Relaxed surfaces of TeWO6 (R-3)

Miller indices refer to the conventional cell with roughly a = 5.0 Å, c = 13.2 Å. A slab's termination, or an adsorbate's site, needn't be the most stable one. Unless it was free, the lattice is the bulk crystal's, which may come from another functional.

A (01-12) slab (18 O, 3 Te and 3 W atoms), relaxed in r2SCAN+rVV10:
24
Lattice="4.9998 0 0 0 5.2378 0 0 0 25.5802" pbc="T T F"
O 3.08 3.019 7.387
O 0.878 1.958 8.612
O 1.341 4.624 8.555
W 2.442 3.068 8.959
Te 4.997 0.458 9.331
O 3.423 1.465 9.531
O 3.926 4.186 9.585
O 0.711 0.58 11.005
O 1.963 3.179 10.978
O 4.064 2.27 12.371
O 3.475 4.926 12.358
W 0 0.698 12.79
Te 2.5 3.317 12.79
O 1.525 1.707 13.222
O 0.936 4.363 13.209
O 4.289 0.815 14.575
O 3.037 3.455 14.602
O 1.074 2.448 15.995
O 1.577 5.168 16.05
Te 0.003 0.938 16.249
W 2.558 3.565 16.621
O 3.659 2.01 17.025
O 4.121 4.676 16.968
O 1.92 3.614 18.193

A (10-11) slab (36 O, 6 Te and 6 W atoms), relaxed in r2SCAN+rVV10:
48
Lattice="5.2378 0 0 -0.4651 8.7872 0 0 0 27.0747" pbc="T T F"
Te 0.009 0.094 7.673
O 4.965 3.261 7.701
O 3.179 7.951 7.854
O 3.659 2.77 8.2
O 0.62 7.477 8.266
O 2.307 5.528 8.914
O 0.092 1.05 9.237
W 2.189 7.153 9.396
W 5.023 3.019 9.575
O 2.587 0.411 9.964
O 4.905 4.825 9.953
O 1.443 2.832 10.386
O 3.77 7.2 10.454
O 1.103 6.896 10.929
O 3.956 2.514 10.965
Te 2.376 1.485 11.436
Te 4.78 5.983 11.495
O 0.753 0.699 12.023
O 3.198 5.08 12.044
O 3.409 0.336 12.548
O 0.583 4.741 12.485
O 2.25 2.727 12.918
O 4.658 7.099 13.004
W 5.005 0.126 13.537
W 2.154 4.52 13.537
O 4.887 1.941 14.07
O 2.057 6.313 14.156
O 0.898 8.704 14.527
O 3.724 4.299 14.59
O 1.109 3.96 15.031
O 3.555 8.341 15.051
Te 4.765 3.057 15.58
Te 1.931 7.555 15.639
O 3.205 2.144 16.146
O 0.352 6.526 16.109
O 0.538 1.84 16.621
O 2.864 6.208 16.689
O 4.64 4.215 17.121
O 1.72 8.629 17.111
W 4.522 6.021 17.5
W 2.118 1.887 17.679
O 4.216 7.99 17.837
O 2.001 3.512 18.161
O 3.688 1.563 18.809
O 0.648 6.27 18.875
O 1.128 1.089 19.221
Te 4.763 0.158 19.401
O 4.58 5.778 19.373

A (10-10) slab (48 O, 8 Te and 8 W atoms), relaxed in r2SCAN+rVV10:
64
Lattice="4.9998 0 0 0 13.1117 0 0 0 25.2948" pbc="T T F"
O 1.955 9.338 6.351
O 2.934 2.607 6.51
O 0.819 1.041 7.639
O 0.709 5.501 7.638
O 4.358 11.873 7.587
O 4.079 7.595 7.654
Te 2.637 8.721 7.857
W 2.279 2.065 7.971
O 3.449 1.064 8.869
W 0.063 6.386 8.933
O 1.483 7.761 8.921
Te 4.954 12.869 8.924
O 1.845 3.462 9.044
O 3.232 9.902 9.119
O 3.47 5.446 9.261
O 1.621 12.013 9.29
O 0.537 1.091 10.317
O 0.979 5.542 10.358
O 4.058 12.016 10.396
O 4.354 7.649 10.46
O 4.007 3.273 10.641
Te 2.522 4.456 10.59
W 2.495 10.981 10.623
O 0.973 9.857 10.716
O 1.527 3.254 11.665
W 0.005 2.109 11.81
Te 4.973 8.674 11.843
O 3.452 9.833 11.767
O 3.122 5.492 12.019
O 1.903 12.05 11.998
O 3.464 1.081 12.102
O 1.545 7.646 12.219
O 0.955 1.095 13.075
O 4.036 7.66 13.193
O 4.377 3.249 13.276
O 0.596 9.803 13.297
Te 2.527 0.067 13.451
W 2.495 6.632 13.484
O 4.047 12.019 13.528
O 0.973 5.487 13.629
O 1.526 11.996 14.578
Te 4.978 4.285 14.705
O 3.493 5.468 14.654
W 0.005 10.871 14.672
O 3.145 1.092 14.834
O 1.521 3.199 14.937
O 3.441 9.837 14.899
O 1.963 7.65 14.977
O 4.03 3.296 16.033
O 0.879 9.84 16.005
O 4.268 11.951 16.176
O 0.654 5.279 16.251
O 1.017 0.98 16.374
W 2.437 2.355 16.362
O 4.051 7.677 16.426
Te 2.545 8.984 16.371
W 0.221 6.676 17.324
Te 4.863 0.02 17.438
O 3.42 1.146 17.641
O 1.791 3.24 17.657
O 1.681 7.7 17.655
O 3.142 9.98 17.708
O 4.565 6.134 18.785
O 0.545 12.515 18.943

A (02-21) slab (60 O, 10 Te and 10 W atoms), relaxed in r2SCAN+rVV10:
80
Lattice="9.2054 0 0 2.7156 9.6239 0 0 0 25.4203" pbc="T T F"
O 8.159 2.959 7.075
O 8.42 7.036 7.301
O 10.283 8.747 7.36
Te 8.958 0.27 7.753
O 5.355 7.004 7.973
O 5.118 0.215 8.2
O 3.116 2.431 8.336
W 8.69 8.186 8.504
W 7.496 3.139 8.643
O 7.049 4.922 8.569
O 7.938 1.216 9.007
O 5.751 2.617 8.976
O 2.497 3.476 9.019
O 3.343 8.808 9.008
Te 5.946 6.251 9.469
O 3.036 0.079 9.629
Te 4.383 1.398 9.569
O 4.524 4.94 9.642
O 7.464 7.497 9.713
O 9.993 8.048 9.875
O 8.709 3.485 10.016
O 0.964 1.335 10.604
W 3.08 4.352 10.641
O 2.294 6.071 10.557
O 4.911 7.391 10.685
W 4.286 9.116 10.661
O 3.79 2.57 10.91
O 5.407 0.592 10.953
O 6.615 5.401 11.104
Te 9.264 2.621 11.64
O 1.517 3.808 11.623
O 9.041 6.216 11.628
Te 10.517 7.366 11.567
O 2.746 8.599 11.615
O 7.736 1.476 11.778
O 3.986 4.734 12.247
O 5.242 9.538 12.224
O 9.523 8.68 12.543
O 8.238 3.87 12.635
W 6.225 0.841 12.71
W 7.583 5.653 12.71
O 6.928 7.436 12.785
O 5.643 2.626 12.877
O 0.718 1.767 13.197
O 1.974 6.572 13.174
O 4.714 0.206 13.642
O 3.215 2.707 13.805
O 6.124 5.089 13.792
O 4.444 7.498 13.797
Te 5.902 8.684 13.78
Te 4.648 3.94 13.854
O 8.551 5.905 14.317
O 7.043 1.09 14.467
O 11.376 8.735 14.51
O 10.255 3.915 14.736
O 2.281 0.347 14.816
W 1.675 2.189 14.759
W 2.88 6.954 14.78
O 3.667 5.235 14.863
O 6.456 7.82 15.404
O 5.173 3.257 15.545
O 7.702 3.808 15.707
O 9.414 1.603 15.791
O 10.642 6.366 15.778
Te 8.067 0.284 15.852
Te 9.22 5.055 15.952
O 4.513 0.466 16.413
O 2.618 2.498 16.412
O 3.464 7.829 16.401
O 9.415 8.689 16.444
W 7.67 8.167 16.777
W 6.476 3.12 16.917
O 8.117 6.384 16.852
O 2.844 8.874 17.084
O 7.333 1.467 17.22
O 9.811 4.302 17.447
Te 3.492 1.412 17.667
O 4.883 2.559 18.061
O 6.746 4.269 18.119
O 7.007 8.346 18.345

A (02-21) slab (96 O, 16 Te and 16 W atoms), relaxed in r2SCAN+rVV10 with the first 46 atoms held:
128
Lattice="9.2054 0 0 2.7156 9.6239 0 0 0 31.8285" pbc="T T F"
O 5.575 2.625 12.756
O 6.932 7.437 12.756
O 0.66 1.814 13.241
O 2.018 6.626 13.241
O 4.738 0.257 13.738
O 6.096 5.069 13.738
O 3.11 2.723 13.819
Te 4.603 3.896 13.778
O 4.467 7.535 13.819
Te 5.961 8.708 13.778
O 7.188 1.166 14.315
O 8.546 5.978 14.315
O 2.273 0.356 14.801
W 1.622 2.14 14.846
O 3.631 5.168 14.801
W 2.98 6.952 14.846
O 10.177 3.924 14.892
O 11.535 8.736 14.892
O 5.262 3.113 15.378
O 6.62 7.925 15.378
Te 7.848 0.383 15.914
O 9.341 1.556 15.874
Te 9.205 5.195 15.914
O 10.699 6.368 15.874
O 7.712 4.022 15.955
O 9.07 8.834 15.955
O 2.585 2.465 16.451
O 3.943 7.277 16.451
O 6.876 1.654 16.937
O 8.234 6.466 16.937
O 4.217 0.411 17.028
W 6.225 3.438 16.982
O 5.575 5.222 17.028
W 7.583 8.25 16.982
O 9.865 4.412 17.514
O 11.223 9.224 17.514
O 4.738 2.855 18.01
O 6.096 7.667 18.01
O 1.752 0.509 18.091
Te 3.245 1.682 18.05
O 3.11 5.321 18.091
Te 4.603 6.494 18.05
O 7.188 3.764 18.587
O 8.546 8.576 18.587
O 2.273 2.953 19.073
O 3.631 7.765 19.073
O 8.161 2.972 7.083
O 8.477 6.989 7.355
O 10.294 8.737 7.38
Te 8.97 0.261 7.761
O 5.348 7.029 7.957
O 5.128 0.19 8.205
O 3.119 2.411 8.308
W 8.712 8.167 8.539
O 7.024 4.92 8.565
W 7.497 3.141 8.651
O 7.949 1.219 9
O 5.755 2.602 8.994
O 2.503 3.466 8.974
O 3.33 8.805 9.039
Te 5.928 6.261 9.449
O 3.019 0.074 9.617
Te 4.384 1.377 9.561
O 4.511 4.949 9.615
O 7.451 7.49 9.721
O 9.989 8.05 9.924
O 8.716 3.495 10.015
O 0.965 1.333 10.636
W 3.057 4.343 10.599
O 2.29 6.074 10.564
O 4.908 7.387 10.691
W 4.289 9.118 10.678
O 3.759 2.563 10.878
O 5.374 0.55 10.958
O 6.621 5.403 11.087
O 1.509 3.812 11.612
Te 10.536 7.354 11.617
O 7.704 1.506 11.7
Te 9.254 2.628 11.652
O 9.06 6.209 11.663
O 2.758 8.603 11.65
O 3.97 4.736 12.198
O 5.276 9.55 12.227
O 9.545 8.689 12.578
W 6.237 0.849 12.698
O 8.227 3.877 12.65
W 7.552 5.648 12.692
W 1.611 4.729 19.131
W 3.011 9.554 19.137
O 8.826 1.701 19.178
O 10.223 6.513 19.251
O 3.878 0.842 19.631
O 5.287 5.653 19.601
O 9.35 4.072 20.129
O 6.339 1.767 20.216
Te 7.799 2.95 20.176
O 7.806 6.599 20.178
Te 9.232 7.848 20.212
O 10.709 8.993 20.166
O 1.227 0.175 20.741
O 2.474 5.028 20.871
O 4.089 3.015 20.95
O 5.655 7.815 21.137
W 4.791 1.235 21.229
O 6.883 4.246 21.192
W 6.275 6.084 21.15
O 8.274 9.128 21.265
O 8.337 2.084 21.813
O 9.78 7.152 21.904
O 3.113 7.712 22.107
O 3.337 0.629 22.213
O 4.829 5.504 22.211
Te 3.464 4.201 22.267
Te 4.635 8.941 22.38
O 2.093 2.976 22.835
O 9.104 4.359 22.828
O 7.233 6.397 22.79
O 5.345 2.113 22.855
W 9.556 2.437 23.178
O 0.823 0.658 23.264
W 11.057 7.035 23.289
O 4.729 3.167 23.52
O 2.719 5.388 23.623
O 5.215 8.173 23.872
Te 8.084 5.318 24.067
O 9.474 6.465 24.449
O 11.291 8.213 24.474
O 8.892 2.606 24.745
